Relaxed crystal structures

Pb2O3 (R-3), relaxed in r2SCAN:
{"group": "R-3", "cell": {"a": 5.693, "c": 19.057}, "sites": [["Pb", "6c", 0, 0, 0.1644], ["Pb", "6c", 0, 0, 0.3827], ["O", "18f", 0.3291, 0.0203, 0.2287]]}

Pb2O3 (Pcc2), relaxed in r2SCAN:
{"group": "Pcc2", "cell": {"a": 6.57, "b": 5.189, "c": 5.837}, "sites": [["Pb", "4e", 0.2144, 0.2243, 0], ["O", "2a", 0, 0, 0.2306], ["O", "4e", 0.4076, 0.081, 0.3337]]}

Pb2O3 (P63), relaxed in r2SCAN:
{"group": "P6_3", "cell": {"a": 6.171, "c": 5.967}, "sites": [["Pb", "2a", 0, 0, 0], ["Pb", "2b", "1/3", "2/3", 0.9406], ["O", "6c", 0.3015, 0.1158, 0.2525]]}

Pb2O3 (R-3c), relaxed in r2SCAN:
{"group": "R-3c", "cell": {"a": 5.684, "c": 38.501}, "sites": [["Pb", "12c", 0, 0, 0.3324], ["Pb", "12c", 0, 0, 0.0582], ["O", "36f", 0.3531, -0.0037, 0.0307]]}

Pb2O3 (Pcca), relaxed in r2SCAN:
{"group": "Pcca", "cell": {"a": 5.518, "b": 5.676, "c": 10.382}, "sites": [["Pb", "4d", 0.25, 0, 0.3904], ["Pb", "4e", 0.25, 0.5, 0.6283], ["O", "4c", 0, 0.8646, 0.25], ["O", "8f", 0.0276, 0.2526, 0.4783]]}

Pb2O3 (P6322), relaxed in r2SCAN:
{"group": "P6_322", "cell": {"a": 5.678, "c": 12.968}, "sites": [["Pb", "2b", 0, 0, 0.25], ["Pb", "2d", "1/3", "2/3", 0.75], ["Pb", "4f", "1/3", "2/3", 0.4228], ["O", "12i", 0.6874, 0.6661, 0.3411]]}
